Relaxed structures: P6/mmm HfB2(10-11) on P6/mmm ZrB2(10-11)

1 cell of HfB2(10-11) on 1 of ZrB2(10-11), with [1-210] along [1-210]; the film is strained by +1.7% and +1.0% in the plane and +0.0% along its normal. The learned potential PET-MAD placed the film on the substrate, for up to three pairs of terminations. DFT then relaxed up to 6 Å on each side of the interface, with the rest of the substrate held and the rest of the film rigid, and the same atoms of each slab alone.

The interface (24 B, 6 Hf and 6 Zr atoms), relaxed in r2SCAN+rVV10:
36
Lattice="3.1646 0 0 -1.5823 4.4825 0 0 0 38.4" pbc="T T F"
B 0.002 2.47 7.196
Zr 1.583 0.571 7.443
B 1.584 3.08 7.673
B 1.583 4.227 9.222
Zr 0 2.265 9.618
B 1.582 0.307 9.927
B 1.583 1.422 11.397
Zr 1.582 3.949 11.752
B 0 1.976 12.109
B 0 3.093 13.555
Zr 1.583 1.132 13.916
B 1.581 3.653 14.274
B -0.001 0.289 15.725
Zr -0.002 2.808 16.086
B 1.579 0.845 16.444
B 1.579 1.964 17.898
Zr 3.16 0.002 18.25
B -0.006 2.516 18.617
B -0.005 3.642 20.055
Hf 1.576 1.689 20.401
B 1.575 4.205 20.762
B -0.007 0.855 22.184
Hf -0.009 3.377 22.538
B 1.573 1.417 22.891
B 1.573 2.548 24.319
Hf -0.011 0.591 24.671
B -0.011 3.113 25.027
B -0.011 4.246 26.452
Hf 1.571 2.282 26.799
B -0.011 0.329 27.149
B -0.013 1.46 28.596
Hf -0.013 3.996 28.895
B 1.57 2.046 29.282
B 1.572 3.21 30.818
Hf -0.01 1.246 31.023
B -0.009 3.85 31.279

The slab of P6/mmm ZrB2(10-11) alone (12 B and 6 Zr atoms), relaxed in r2SCAN+rVV10:
18
Lattice="3.1646 0 0 -1.5823 4.4825 0 0 0 25.6" pbc="T T F"
B 0.002 2.47 7.162
Zr 1.583 0.571 7.409
B 1.584 3.08 7.639
B 1.583 4.227 9.188
Zr 0 2.265 9.584
B 1.582 0.307 9.893
B 1.583 1.422 11.363
Zr 1.582 3.949 11.718
B 0 1.976 12.075
B 0 3.093 13.521
Zr 1.582 1.126 13.887
B 1.583 3.659 14.236
B 0 0.292 15.722
Zr 0.001 2.821 16.023
B 1.583 0.86 16.439
B 1.58 2.034 17.933
Zr 0.001 0.042 18.231
B 0.003 2.659 18.439

The strained slab of P6/mmm HfB2(10-11) alone (12 B and 6 Hf atoms), relaxed in r2SCAN+rVV10:
18
Lattice="3.1646 0 0 -1.5823 4.4825 0 0 0 25.6" pbc="T T F"
B -0.002 3.478 7.226
Hf 1.58 1.637 7.475
B 1.584 4.128 7.722
B -0.001 0.82 9.216
Hf -0.001 3.348 9.626
B 1.582 1.397 9.93
B 1.581 2.52 11.386
Hf 0 0.575 11.728
B 0 3.091 12.089
B 0 4.224 13.514
Hf 1.582 2.26 13.861
B 0 0.307 14.211
B -0.002 1.438 15.658
Hf -0.003 3.974 15.957
B 1.581 2.023 16.344
B 1.583 3.188 17.881
Hf 0.001 1.224 18.085
B 0.002 3.828 18.341
